Relaxed structures from a DFT study of N at the Σ9 (114)[1-10] symmetric tilt grain boundary in bcc Mo

They can include metastable forms and reference structures, such as a clean host or a free molecule. Learned potentials proposed many of the starting structures, and made any amorphous part.

A periodic cell (Mo144N), relaxed in r2SCAN with the first 20 atoms held:
145
Lattice="8.9117 0 0 0 9.4523 0 0 0 27.2938" pbc="T T T"
Mo 1.114 3.699 0.082
Mo 5.57 3.699 0.082
Mo 3.342 8.425 0.082
Mo 7.798 8.425 0.082
Mo 1.114 1.07 0.304
Mo 5.57 1.07 0.304
Mo 3.342 5.796 0.304
Mo 7.798 5.796 0.304
Mo 3.342 3.192 1.466
Mo 7.798 3.192 1.466
Mo 1.114 7.918 1.466
Mo 5.57 7.918 1.466
Mo 3.342 0.528 25.355
Mo 7.798 0.528 25.355
Mo 1.114 5.255 25.355
Mo 5.57 5.255 25.355
Mo 3.342 3.078 26.033
Mo 7.798 3.078 26.033
Mo 1.114 7.804 26.033
Mo 5.57 7.804 26.033
Mo 3.342 0.623 2.085
Mo 7.797 0.623 2.085
Mo 1.114 5.349 2.083
Mo 5.571 5.35 2.083
Mo 1.115 2.657 2.856
Mo 5.571 2.658 2.857
Mo 3.343 7.383 2.857
Mo 7.799 7.383 2.858
Mo 1.115 0.056 3.552
Mo 5.571 0.056 3.552
Mo 3.343 4.782 3.554
Mo 7.799 4.782 3.554
Mo 3.342 2.124 4.343
Mo 7.798 2.124 4.343
Mo 5.57 6.849 4.343
Mo 1.115 6.85 4.345
Mo 1.115 4.248 5.041
Mo 5.571 4.248 5.042
Mo 3.343 8.973 5.042
Mo 7.798 8.973 5.041
Mo 1.114 1.616 5.805
Mo 5.57 1.617 5.804
Mo 3.342 6.34 5.809
Mo 7.798 6.34 5.809
Mo 3.342 3.724 6.521
Mo 7.798 3.725 6.521
Mo 1.115 8.449 6.517
Mo 5.57 8.449 6.518
Mo 3.341 1.077 7.307
Mo 7.798 1.077 7.308
Mo 1.114 5.804 7.312
Mo 5.569 5.805 7.31
Mo 1.113 3.194 8.011
Mo 5.569 3.19 8.012
Mo 3.342 7.916 8.015
Mo 7.796 7.915 8.015
Mo 1.113 0.56 8.765
Mo 5.569 0.565 8.762
Mo 3.343 5.285 8.777
Mo 7.794 5.285 8.777
Mo 3.341 2.68 9.485
Mo 7.798 2.68 9.485
Mo 1.113 7.399 9.488
Mo 5.569 7.405 9.484
Mo 3.347 0.017 10.263
Mo 7.792 0.017 10.264
Mo 1.113 4.745 10.282
Mo 5.569 4.751 10.273
Mo 1.114 2.119 10.949
Mo 5.569 2.152 10.978
Mo 3.337 6.876 10.986
Mo 7.803 6.875 10.986
Mo 3.34 4.174 11.711
Mo 7.798 4.174 11.711
Mo 1.114 8.903 11.687
Mo 5.57 8.897 11.672
Mo 3.346 1.599 12.357
Mo 7.795 1.598 12.356
Mo 1.115 6.369 12.401
Mo 5.57 6.353 12.373
Mo 1.113 3.656 13.461
Mo 1.115 1.002 13.7
Mo 5.57 0.989 13.7
Mo 3.383 5.761 13.719
Mo 7.759 5.761 13.718
Mo 5.567 3.639 13.921
Mo 3.314 8.363 13.966
Mo 7.819 8.364 13.967
Mo 3.373 1.505 15.086
Mo 7.765 1.505 15.085
Mo 1.113 6.2 15.129
Mo 5.569 6.261 15.119
N 1.112 4.041 15.471
Mo 3.286 4.086 15.719
Mo 7.851 4.086 15.719
Mo 1.112 8.83 15.729
Mo 5.568 8.832 15.755
Mo 1.113 2.109 16.431
Mo 5.568 2.087 16.487
Mo 3.344 6.8 16.525
Mo 7.793 6.799 16.524
Mo 5.569 4.665 17.188
Mo 3.338 9.411 17.2
Mo 7.799 9.411 17.2
Mo 1.113 4.752 17.414
Mo 3.345 2.607 18.003
Mo 7.794 2.607 18.002
Mo 5.569 7.338 18.002
Mo 1.113 7.352 18.004
Mo 1.113 0.49 18.703
Mo 5.569 0.486 18.698
Mo 3.358 5.21 18.721
Mo 7.779 5.21 18.72
Mo 1.113 3.09 19.477
Mo 5.569 3.104 19.462
Mo 3.343 7.841 19.472
Mo 7.796 7.841 19.471
Mo 3.342 0.996 20.178
Mo 7.796 0.996 20.179
Mo 1.114 5.747 20.234
Mo 5.569 5.727 20.186
Mo 3.344 3.642 20.98
Mo 7.796 3.642 20.98
Mo 1.113 8.372 20.977
Mo 5.57 8.37 20.976
Mo 1.114 1.526 21.689
Mo 5.57 1.527 21.678
Mo 3.346 6.256 21.685
Mo 7.793 6.255 21.684
Mo 1.114 4.148 22.437
Mo 5.57 4.149 22.433
Mo 3.343 8.879 22.433
Mo 7.798 8.879 22.433
Mo 7.797 2.028 23.15
Mo 3.342 2.028 23.15
Mo 1.114 6.76 23.168
Mo 5.57 6.755 23.155
Mo 3.343 4.686 23.944
Mo 7.799 4.686 23.943
Mo 1.115 9.415 23.939
Mo 5.571 9.413 23.939
Mo 3.344 7.286 24.65
Mo 7.799 7.286 24.649
Mo 1.115 2.56 24.654
Mo 5.571 2.56 24.651

A periodic cell (Mo144N), relaxed in r2SCAN with the first 20 atoms held:
145
Lattice="8.9117 0 0 0 9.4523 0 0 0 27.2938" pbc="T T T"
Mo 1.114 3.699 0.082
Mo 5.57 3.699 0.082
Mo 3.342 8.425 0.082
Mo 7.798 8.425 0.082
Mo 1.114 1.07 0.304
Mo 5.57 1.07 0.304
Mo 3.342 5.796 0.304
Mo 7.798 5.796 0.304
Mo 3.342 3.192 1.466
Mo 7.798 3.192 1.466
Mo 1.114 7.918 1.466
Mo 5.57 7.918 1.466
Mo 3.342 0.528 25.355
Mo 7.798 0.528 25.355
Mo 1.114 5.255 25.355
Mo 5.57 5.255 25.355
Mo 3.342 3.078 26.033
Mo 7.798 3.078 26.033
Mo 1.114 7.804 26.033
Mo 5.57 7.804 26.033
Mo 3.343 0.62 2.086
Mo 7.796 0.62 2.086
Mo 1.114 5.347 2.086
Mo 5.57 5.346 2.086
Mo 1.114 2.651 2.855
Mo 5.571 2.652 2.86
Mo 3.343 7.379 2.86
Mo 7.798 7.379 2.861
Mo 5.571 0.05 3.557
Mo 1.115 0.053 3.557
Mo 3.342 4.776 3.553
Mo 7.799 4.776 3.553
Mo 3.343 2.116 4.345
Mo 7.798 2.116 4.345
Mo 1.114 6.848 4.329
Mo 5.571 6.844 4.339
Mo 1.115 4.237 5.041
Mo 5.57 4.236 5.045
Mo 3.343 8.966 5.046
Mo 7.798 8.966 5.046
Mo 1.114 1.601 5.803
Mo 5.57 1.602 5.817
Mo 3.347 6.331 5.809
Mo 7.793 6.33 5.81
Mo 3.343 3.712 6.519
Mo 7.796 3.712 6.519
Mo 1.113 8.442 6.521
Mo 5.57 8.44 6.523
Mo 3.341 1.061 7.314
Mo 7.796 1.062 7.314
Mo 1.113 5.813 7.258
Mo 5.569 5.793 7.306
Mo 1.113 3.155 8.01
Mo 5.569 3.167 8.025
Mo 3.342 7.905 8.017
Mo 7.796 7.905 8.017
Mo 1.113 0.545 8.789
Mo 5.569 0.541 8.796
Mo 3.358 5.266 8.771
Mo 7.778 5.266 8.771
Mo 3.345 2.655 9.491
Mo 7.793 2.655 9.491
Mo 1.112 7.401 9.49
Mo 5.568 7.388 9.493
Mo 1.112 4.797 10.075
Mo 3.338 0.005 10.29
Mo 7.798 0.005 10.29
Mo 5.569 4.711 10.3
Mo 5.568 2.129 11.006
Mo 3.344 6.84 10.968
Mo 7.794 6.84 10.968
Mo 1.112 2.149 11.06
Mo 5.569 8.865 11.731
Mo 3.286 4.12 11.766
Mo 7.852 4.121 11.768
Mo 1.113 8.86 11.753
N 1.113 4.073 12.017
Mo 3.372 1.533 12.407
Mo 7.767 1.534 12.407
Mo 1.113 6.224 12.365
Mo 5.569 6.29 12.373
Mo 3.317 8.368 13.523
Mo 7.818 8.369 13.524
Mo 5.568 3.645 13.575
Mo 1.115 0.996 13.787
Mo 5.571 0.993 13.788
Mo 3.384 5.763 13.773
Mo 7.758 5.765 13.773
Mo 1.112 3.645 14.022
Mo 3.344 1.57 15.138
Mo 7.797 1.57 15.139
Mo 1.115 6.342 15.095
Mo 5.571 6.324 15.125
Mo 3.339 4.139 15.774
Mo 7.8 4.14 15.774
Mo 1.114 8.869 15.802
Mo 5.569 8.863 15.811
Mo 1.114 2.076 16.541
Mo 5.569 2.108 16.513
Mo 3.336 6.832 16.507
Mo 7.803 6.831 16.508
Mo 1.113 4.696 17.207
Mo 5.569 4.702 17.215
Mo 3.347 9.421 17.224
Mo 7.792 9.421 17.224
Mo 3.341 2.628 18.011
Mo 7.798 2.628 18.011
Mo 1.114 7.348 18.006
Mo 5.57 7.354 18.011
Mo 1.114 0.501 18.728
Mo 5.57 0.505 18.73
Mo 3.344 5.226 18.716
Mo 7.795 5.226 18.716
Mo 1.114 3.126 19.478
Mo 5.57 3.122 19.477
Mo 3.342 7.847 19.474
Mo 7.797 7.847 19.474
Mo 3.342 1.008 20.184
Mo 7.798 1.008 20.184
Mo 1.114 5.735 20.181
Mo 5.57 5.735 20.182
Mo 3.342 3.651 20.979
Mo 7.798 3.651 20.978
Mo 1.114 8.376 20.983
Mo 5.57 8.376 20.98
Mo 1.114 1.538 21.69
Mo 5.57 1.538 21.69
Mo 3.342 6.262 21.685
Mo 7.798 6.262 21.684
Mo 1.114 4.158 22.437
Mo 5.571 4.158 22.437
Mo 3.342 8.882 22.438
Mo 7.798 8.882 22.438
Mo 3.342 2.033 23.152
Mo 7.798 2.033 23.153
Mo 1.114 6.758 23.152
Mo 5.57 6.758 23.152
Mo 3.343 4.69 23.942
Mo 7.799 4.69 23.942
Mo 1.115 9.416 23.944
Mo 5.571 9.416 23.944
Mo 1.115 2.563 24.653
Mo 5.571 2.563 24.653
Mo 3.343 7.288 24.653
Mo 7.798 7.288 24.653

A periodic cell (Mo144N), relaxed in r2SCAN with the first 20 atoms held:
145
Lattice="8.9117 0 0 0 9.4523 0 0 0 27.2938" pbc="T T T"
Mo 1.114 3.699 0.082
Mo 5.57 3.699 0.082
Mo 3.342 8.425 0.082
Mo 7.798 8.425 0.082
Mo 1.114 1.07 0.304
Mo 5.57 1.07 0.304
Mo 3.342 5.796 0.304
Mo 7.798 5.796 0.304
Mo 3.342 3.192 1.466
Mo 7.798 3.192 1.466
Mo 1.114 7.918 1.466
Mo 5.57 7.918 1.466
Mo 3.342 0.528 25.355
Mo 7.798 0.528 25.355
Mo 1.114 5.255 25.355
Mo 5.57 5.255 25.355
Mo 3.342 3.078 26.033
Mo 7.798 3.078 26.033
Mo 1.114 7.804 26.033
Mo 5.57 7.804 26.033
Mo 3.341 0.626 2.086
Mo 7.797 0.625 2.087
Mo 1.113 5.352 2.084
Mo 5.569 5.352 2.083
Mo 1.114 2.662 2.858
Mo 5.571 2.662 2.857
Mo 3.342 7.388 2.86
Mo 7.797 7.388 2.86
Mo 1.113 0.063 3.555
Mo 5.569 0.063 3.554
Mo 3.342 4.788 3.554
Mo 7.797 4.788 3.554
Mo 3.341 2.132 4.345
Mo 7.796 2.133 4.345
Mo 1.113 6.859 4.342
Mo 5.568 6.859 4.342
Mo 1.113 4.258 5.042
Mo 5.568 4.259 5.043
Mo 3.341 8.983 5.045
Mo 7.796 8.983 5.046
Mo 1.113 1.626 5.806
Mo 5.568 1.627 5.806
Mo 3.339 6.354 5.81
Mo 7.796 6.354 5.81
Mo 3.338 3.739 6.522
Mo 7.795 3.739 6.521
Mo 1.111 8.466 6.521
Mo 5.568 8.463 6.521
Mo 3.338 1.091 7.312
Mo 7.797 1.091 7.312
Mo 1.11 5.827 7.302
Mo 5.567 5.822 7.306
Mo 1.109 3.212 8.013
Mo 5.566 3.207 8.009
Mo 3.338 7.932 8.021
Mo 7.795 7.932 8.025
Mo 1.11 0.576 8.777
Mo 5.567 0.581 8.772
Mo 3.34 5.308 8.778
Mo 7.788 5.308 8.776
Mo 3.337 2.699 9.482
Mo 7.791 2.698 9.486
Mo 1.112 7.429 9.487
Mo 5.567 7.429 9.491
Mo 1.104 4.786 10.25
Mo 3.339 0.042 10.281
Mo 7.801 0.04 10.28
Mo 5.562 4.777 10.274
Mo 1.11 2.166 10.977
Mo 5.565 2.157 10.968
Mo 3.337 6.905 10.991
Mo 7.796 6.901 10.995
Mo 3.348 4.208 11.698
Mo 7.761 4.21 11.693
Mo 5.579 8.911 11.692
Mo 1.109 8.936 11.751
Mo 3.37 1.616 12.345
Mo 7.805 1.636 12.373
Mo 1.11 6.397 12.385
Mo 5.561 6.372 12.386
Mo 1.091 3.801 13.287
Mo 5.592 3.647 13.629
Mo 5.606 1.008 13.715
Mo 1.116 1.099 13.764
Mo 7.775 5.746 13.758
Mo 3.359 5.75 13.758
Mo 3.304 8.364 13.898
Mo 7.851 8.392 13.857
N 2.018 2.744 14.748
Mo 3.476 1.376 15.14
Mo 7.745 1.578 15.124
Mo 1.098 6.254 15.131
Mo 5.555 6.276 15.123
Mo 3.265 4.077 15.739
Mo 1.113 8.819 15.714
Mo 7.771 4.135 15.802
Mo 5.608 8.804 15.766
Mo 1.091 2.11 16.485
Mo 5.569 2.084 16.523
Mo 3.33 6.79 16.518
Mo 7.797 6.794 16.518
Mo 5.556 4.673 17.211
Mo 3.332 9.378 17.231
Mo 7.801 9.4 17.205
Mo 1.085 4.707 17.276
Mo 3.34 2.592 18.011
Mo 7.78 2.614 18.021
Mo 1.102 7.332 18.011
Mo 5.564 7.327 18.007
Mo 1.1 0.476 18.713
Mo 5.567 0.474 18.715
Mo 3.336 5.202 18.713
Mo 7.783 5.211 18.739
Mo 1.104 3.095 19.468
Mo 5.558 3.106 19.478
Mo 3.337 7.825 19.479
Mo 7.792 7.831 19.474
Mo 3.334 0.991 20.185
Mo 7.791 0.993 20.182
Mo 1.108 5.722 20.195
Mo 5.562 5.716 20.183
Mo 3.336 3.634 20.979
Mo 7.791 3.636 20.986
Mo 1.112 8.364 20.977
Mo 5.564 8.363 20.977
Mo 1.11 1.522 21.686
Mo 5.566 1.521 21.684
Mo 3.338 6.249 21.682
Mo 7.792 6.253 21.691
Mo 1.111 4.144 22.435
Mo 5.564 4.147 22.438
Mo 3.337 8.873 22.437
Mo 7.797 8.873 22.435
Mo 3.338 2.024 23.152
Mo 7.795 2.025 23.152
Mo 1.112 6.751 23.156
Mo 5.567 6.751 23.154
Mo 3.341 4.682 23.944
Mo 7.798 4.684 23.946
Mo 1.112 9.41 23.941
Mo 5.569 9.41 23.942
Mo 1.114 2.558 24.653
Mo 5.57 2.557 24.653
Mo 3.342 7.284 24.651
Mo 7.797 7.285 24.655

A periodic cell (Mo144N), relaxed in r2SCAN with the first 20 atoms held:
145
Lattice="8.9117 0 0 0 9.4523 0 0 0 27.2938" pbc="T T T"
Mo 1.114 3.699 0.082
Mo 5.57 3.699 0.082
Mo 3.342 8.425 0.082
Mo 7.798 8.425 0.082
Mo 1.114 1.07 0.304
Mo 5.57 1.07 0.304
Mo 3.342 5.796 0.304
Mo 7.798 5.796 0.304
Mo 3.342 3.192 1.466
Mo 7.798 3.192 1.466
Mo 1.114 7.918 1.466
Mo 5.57 7.918 1.466
Mo 3.342 0.528 25.355
Mo 7.798 0.528 25.355
Mo 1.114 5.255 25.355
Mo 5.57 5.255 25.355
Mo 3.342 3.078 26.033
Mo 7.798 3.078 26.033
Mo 1.114 7.804 26.033
Mo 5.57 7.804 26.033
Mo 3.342 0.622 2.084
Mo 7.798 0.621 2.086
Mo 1.114 5.347 2.086
Mo 5.569 5.347 2.084
Mo 1.114 2.654 2.855
Mo 5.57 2.653 2.856
Mo 3.343 7.379 2.857
Mo 7.798 7.379 2.854
Mo 1.113 0.052 3.552
Mo 5.571 0.052 3.551
Mo 3.341 4.777 3.554
Mo 7.798 4.779 3.551
Mo 3.34 2.119 4.341
Mo 7.796 2.119 4.342
Mo 1.114 6.845 4.339
Mo 5.568 6.844 4.341
Mo 1.113 4.24 5.043
Mo 5.567 4.241 5.04
Mo 3.341 8.966 5.04
Mo 7.798 8.965 5.043
Mo 1.111 1.609 5.802
Mo 5.569 1.607 5.804
Mo 3.341 6.331 5.811
Mo 7.796 6.336 5.802
Mo 3.339 3.712 6.521
Mo 7.794 3.717 6.514
Mo 1.114 8.441 6.517
Mo 5.568 8.441 6.516
Mo 3.337 1.068 7.297
Mo 7.795 1.07 7.309
Mo 1.111 5.796 7.301
Mo 5.564 5.792 7.31
Mo 1.109 3.174 8.016
Mo 5.559 3.183 8.007
Mo 3.34 7.898 8.006
Mo 7.795 7.904 8.015
Mo 1.101 0.548 8.759
Mo 5.573 0.546 8.761
Mo 3.339 5.271 8.786
Mo 7.787 5.283 8.753
Mo 3.343 2.652 9.483
Mo 7.78 2.684 9.472
Mo 1.108 7.398 9.483
Mo 5.569 7.391 9.485
Mo 1.095 4.77 10.227
Mo 3.337 9.436 10.215
Mo 7.808 0.008 10.273
Mo 5.556 4.736 10.282
Mo 5.571 2.135 10.967
Mo 1.095 2.158 10.997
Mo 3.337 6.862 10.994
Mo 7.8 6.853 10.99
Mo 7.779 4.184 11.673
Mo 1.109 8.868 11.725
Mo 5.63 8.851 11.688
Mo 3.27 4.097 11.754
Mo 3.481 1.339 12.346
Mo 7.758 1.622 12.36
Mo 1.104 6.317 12.373
Mo 5.56 6.32 12.374
N 2.057 2.728 12.728
Mo 5.625 1.01 13.746
Mo 1.123 1.08 13.692
Mo 7.788 5.735 13.733
Mo 3.349 5.757 13.721
Mo 7.847 8.383 13.901
Mo 5.588 3.656 13.996
Mo 3.332 8.385 14.048
Mo 1.095 3.766 14.19
Mo 3.373 1.561 15.142
Mo 7.815 1.572 15.116
Mo 1.109 6.317 15.127
Mo 5.571 6.288 15.116
Mo 1.116 8.867 15.72
Mo 7.767 4.144 15.794
Mo 3.354 4.151 15.781
Mo 5.583 8.847 15.76
Mo 1.118 2.099 16.51
Mo 5.572 2.086 16.526
Mo 3.345 6.824 16.517
Mo 7.8 6.822 16.518
Mo 1.111 4.704 17.248
Mo 5.568 4.694 17.23
Mo 3.346 9.423 17.212
Mo 7.808 9.418 17.211
Mo 3.345 2.616 18.019
Mo 7.797 2.616 18.013
Mo 1.118 7.346 18.016
Mo 5.573 7.346 18.009
Mo 1.116 0.49 18.708
Mo 5.575 0.491 18.711
Mo 3.345 5.221 18.718
Mo 7.797 5.222 18.721
Mo 1.115 3.118 19.475
Mo 5.572 3.115 19.48
Mo 3.345 7.845 19.473
Mo 7.8 7.842 19.473
Mo 3.343 1.004 20.187
Mo 7.801 1.003 20.188
Mo 1.116 5.736 20.197
Mo 5.572 5.733 20.193
Mo 3.343 3.648 20.981
Mo 7.8 3.646 20.982
Mo 1.116 8.375 20.98
Mo 5.573 8.374 20.979
Mo 1.116 1.53 21.687
Mo 5.572 1.531 21.686
Mo 3.344 6.26 21.687
Mo 7.8 6.259 21.688
Mo 1.116 4.154 22.438
Mo 5.572 4.154 22.438
Mo 3.344 8.88 22.436
Mo 7.8 8.88 22.435
Mo 3.343 2.03 23.154
Mo 7.799 2.03 23.155
Mo 1.116 6.757 23.157
Mo 5.571 6.757 23.156
Mo 3.344 4.688 23.943
Mo 7.799 4.687 23.943
Mo 1.116 9.414 23.942
Mo 5.572 9.414 23.943
Mo 1.115 2.562 24.652
Mo 5.571 2.561 24.653
Mo 3.344 7.288 24.652
Mo 7.799 7.288 24.652

A periodic cell (Mo144N), relaxed in r2SCAN with the first 20 atoms held:
145
Lattice="8.9117 0 0 0 9.4523 0 0 0 27.2938" pbc="T T T"
Mo 1.114 3.699 0.082
Mo 5.57 3.699 0.082
Mo 3.342 8.425 0.082
Mo 7.798 8.425 0.082
Mo 1.114 1.07 0.304
Mo 5.57 1.07 0.304
Mo 3.342 5.796 0.304
Mo 7.798 5.796 0.304
Mo 3.342 3.192 1.466
Mo 7.798 3.192 1.466
Mo 1.114 7.918 1.466
Mo 5.57 7.918 1.466
Mo 3.342 0.528 25.355
Mo 7.798 0.528 25.355
Mo 1.114 5.255 25.355
Mo 5.57 5.255 25.355
Mo 3.342 3.078 26.033
Mo 7.798 3.078 26.033
Mo 1.114 7.804 26.033
Mo 5.57 7.804 26.033
Mo 3.337 0.626 2.087
Mo 7.793 0.625 2.086
Mo 1.109 5.35 2.084
Mo 5.565 5.351 2.085
Mo 1.11 2.66 2.86
Mo 5.564 2.661 2.859
Mo 3.337 7.386 2.856
Mo 7.792 7.386 2.855
Mo 1.106 0.06 3.554
Mo 5.561 0.061 3.553
Mo 3.334 4.787 3.555
Mo 7.79 4.786 3.553
Mo 3.329 2.128 4.35
Mo 7.786 2.13 4.343
Mo 1.103 6.856 4.342
Mo 5.558 6.857 4.344
Mo 1.101 4.253 5.043
Mo 5.557 4.253 5.044
Mo 3.329 8.982 5.047
Mo 7.784 8.979 5.044
Mo 1.099 1.622 5.812
Mo 5.555 1.624 5.809
Mo 3.326 6.346 5.803
Mo 7.781 6.348 5.801
Mo 3.327 3.732 6.526
Mo 7.781 3.731 6.519
Mo 1.096 8.46 6.52
Mo 5.548 8.464 6.519
Mo 3.319 1.087 7.325
Mo 7.783 1.093 7.303
Mo 1.093 5.811 7.302
Mo 5.548 5.819 7.311
Mo 1.099 3.196 8.02
Mo 5.546 3.202 8.016
Mo 3.317 7.932 8.013
Mo 7.77 7.925 8.008
Mo 1.084 0.573 8.788
Mo 5.542 0.585 8.766
Mo 3.322 5.311 8.767
Mo 7.768 5.295 8.761
Mo 3.322 2.702 9.52
Mo 7.781 2.698 9.489
Mo 1.08 7.4 9.461
Mo 5.525 7.436 9.487
Mo 7.743 0.037 10.245
Mo 3.29 0.061 10.305
Mo 1.077 4.754 10.262
Mo 5.557 4.772 10.272
Mo 1.098 2.197 10.996
Mo 5.58 2.184 10.979
Mo 3.308 6.878 10.983
Mo 7.728 6.851 10.978
Mo 7.782 4.182 11.713
Mo 3.343 4.25 11.682
Mo 0.902 8.784 11.654
Mo 5.587 8.939 11.686
Mo 7.832 1.628 12.385
Mo 1.067 6.287 12.374
Mo 5.554 6.375 12.382
N 2.663 9.379 12.414
Mo 3.497 1.779 12.475
Mo 1.241 0.962 13.687
Mo 7.794 5.744 13.737
Mo 3.336 5.753 13.738
Mo 5.668 1.036 13.752
Mo 1.139 3.614 13.958
Mo 5.59 3.672 13.982
Mo 3.369 8.392 14.037
Mo 7.846 8.38 13.964
Mo 7.856 1.535 15.107
Mo 1.13 6.264 15.119
Mo 5.58 6.275 15.119
Mo 3.409 1.578 15.173
Mo 7.823 4.104 15.743
Mo 3.365 4.115 15.754
Mo 1.143 8.842 15.767
Mo 5.601 8.837 15.761
Mo 1.143 2.065 16.501
Mo 5.611 2.074 16.533
Mo 3.361 6.786 16.54
Mo 7.822 6.796 16.517
Mo 1.13 4.667 17.215
Mo 5.597 4.667 17.218
Mo 3.373 9.391 17.231
Mo 7.826 9.393 17.222
Mo 3.363 2.598 18.02
Mo 7.825 2.595 18.003
Mo 1.133 7.319 18.016
Mo 5.593 7.32 18.012
Mo 1.133 0.472 18.712
Mo 5.594 0.472 18.716
Mo 3.361 5.199 18.711
Mo 7.818 5.196 18.707
Mo 1.134 3.097 19.469
Mo 5.59 3.101 19.476
Mo 3.36 7.826 19.479
Mo 7.815 7.825 19.473
Mo 3.36 0.99 20.19
Mo 7.816 0.99 20.187
Mo 1.128 5.713 20.186
Mo 5.587 5.715 20.186
Mo 3.357 3.634 20.982
Mo 7.812 3.634 20.978
Mo 1.128 8.359 20.979
Mo 5.585 8.359 20.979
Mo 1.126 1.52 21.685
Mo 5.583 1.519 21.687
Mo 3.355 6.245 21.684
Mo 7.81 6.245 21.684
Mo 1.124 4.144 22.435
Mo 5.581 4.144 22.437
Mo 3.352 8.87 22.439
Mo 7.809 8.87 22.437
Mo 3.35 2.023 23.154
Mo 7.806 2.023 23.154
Mo 1.122 6.748 23.154
Mo 5.579 6.748 23.153
Mo 3.348 4.682 23.943
Mo 7.804 4.682 23.942
Mo 1.12 9.408 23.941
Mo 5.576 9.408 23.941
Mo 3.347 7.284 24.65
Mo 1.119 2.557 24.652
Mo 5.574 2.557 24.652
Mo 7.802 7.284 24.65

A periodic cell (Mo144N), relaxed in r2SCAN with the first 20 atoms held:
145
Lattice="8.9117 0 0 0 9.4523 0 0 0 27.2938" pbc="T T T"
Mo 1.114 3.699 0.082
Mo 5.57 3.699 0.082
Mo 3.342 8.425 0.082
Mo 7.798 8.425 0.082
Mo 1.114 1.07 0.304
Mo 5.57 1.07 0.304
Mo 3.342 5.796 0.304
Mo 7.798 5.796 0.304
Mo 3.342 3.192 1.466
Mo 7.798 3.192 1.466
Mo 1.114 7.918 1.466
Mo 5.57 7.918 1.466
Mo 3.342 0.528 25.355
Mo 7.798 0.528 25.355
Mo 1.114 5.255 25.355
Mo 5.57 5.255 25.355
Mo 3.342 3.078 26.033
Mo 7.798 3.078 26.033
Mo 1.114 7.804 26.033
Mo 5.57 7.804 26.033
Mo 3.342 0.623 2.087
Mo 7.798 0.622 2.088
Mo 1.115 5.349 2.085
Mo 5.569 5.349 2.086
Mo 1.115 2.656 2.859
Mo 5.571 2.656 2.86
Mo 3.343 7.383 2.859
Mo 7.799 7.381 2.856
Mo 1.115 0.054 3.555
Mo 5.571 0.055 3.555
Mo 3.343 4.782 3.556
Mo 7.799 4.782 3.556
Mo 3.342 2.122 4.346
Mo 7.798 2.123 4.345
Mo 1.114 6.85 4.345
Mo 5.57 6.85 4.345
Mo 1.115 4.246 5.043
Mo 5.57 4.246 5.043
Mo 3.343 8.971 5.047
Mo 7.799 8.973 5.048
Mo 1.115 1.613 5.81
Mo 5.571 1.613 5.81
Mo 3.343 6.34 5.808
Mo 7.798 6.34 5.808
Mo 3.343 3.723 6.522
Mo 7.799 3.721 6.521
Mo 1.115 8.448 6.524
Mo 5.57 8.448 6.524
Mo 3.342 1.074 7.316
Mo 7.798 1.073 7.309
Mo 1.114 5.804 7.312
Mo 5.57 5.804 7.312
Mo 1.113 3.187 8.014
Mo 5.57 3.187 8.014
Mo 3.341 7.913 8.022
Mo 7.797 7.918 8.024
Mo 1.115 0.558 8.777
Mo 5.566 0.557 8.777
Mo 3.341 5.288 8.772
Mo 7.797 5.288 8.768
Mo 3.342 2.679 9.49
Mo 7.798 2.66 9.489
Mo 1.116 7.401 9.495
Mo 5.568 7.401 9.494
Mo 3.342 0.013 10.281
Mo 7.798 0.004 10.279
Mo 1.11 4.748 10.27
Mo 5.574 4.748 10.27
Mo 1.116 2.14 10.977
Mo 5.568 2.141 10.977
Mo 3.342 6.868 10.996
Mo 7.798 6.877 10.995
Mo 7.799 4.195 11.648
Mo 3.343 4.173 11.684
Mo 1.109 8.893 11.708
Mo 5.576 8.894 11.708
Mo 3.343 1.616 12.37
Mo 7.798 1.635 12.403
Mo 1.118 6.34 12.383
Mo 5.567 6.34 12.383
Mo 1.169 0.961 13.735
Mo 5.518 0.961 13.736
N 7.796 3.499 13.744
Mo 3.344 5.692 13.746
Mo 7.798 5.718 13.745
Mo 1.04 3.582 13.776
Mo 5.639 3.583 13.774
Mo 3.337 8.351 13.819
Mo 7.797 8.403 13.851
Mo 3.341 1.577 15.12
Mo 7.797 1.589 15.082
Mo 1.121 6.291 15.118
Mo 5.563 6.292 15.118
Mo 3.341 4.128 15.8
Mo 7.797 4.154 15.844
Mo 1.106 8.846 15.763
Mo 5.574 8.846 15.763
Mo 1.115 2.089 16.511
Mo 5.567 2.089 16.511
Mo 3.341 6.812 16.509
Mo 7.796 6.817 16.505
Mo 1.111 4.687 17.225
Mo 5.571 4.686 17.224
Mo 3.341 9.409 17.204
Mo 7.796 9.402 17.203
Mo 3.341 2.614 18.007
Mo 7.797 2.597 18.005
Mo 1.114 7.339 18.003
Mo 5.568 7.339 18.003
Mo 1.115 0.488 18.709
Mo 5.567 0.488 18.709
Mo 3.341 5.218 18.722
Mo 7.797 5.22 18.728
Mo 1.113 3.11 19.474
Mo 5.57 3.11 19.473
Mo 3.342 7.838 19.469
Mo 7.797 7.841 19.469
Mo 3.342 0.999 20.178
Mo 7.798 0.997 20.184
Mo 1.114 5.728 20.183
Mo 5.569 5.728 20.183
Mo 3.342 3.642 20.979
Mo 7.797 3.64 20.978
Mo 1.114 8.369 20.975
Mo 5.57 8.369 20.976
Mo 1.113 1.528 21.683
Mo 5.57 1.527 21.683
Mo 3.342 6.256 21.687
Mo 7.798 6.256 21.688
Mo 1.114 4.15 22.437
Mo 5.57 4.15 22.437
Mo 3.342 8.877 22.433
Mo 7.798 8.878 22.432
Mo 3.342 2.026 23.151
Mo 7.798 2.027 23.153
Mo 1.114 6.754 23.151
Mo 5.57 6.755 23.151
Mo 3.343 4.686 23.941
Mo 7.798 4.685 23.941
Mo 1.114 9.411 23.941
Mo 5.571 9.411 23.941
Mo 1.115 2.559 24.651
Mo 5.57 2.559 24.651
Mo 3.343 7.286 24.653
Mo 7.799 7.285 24.655
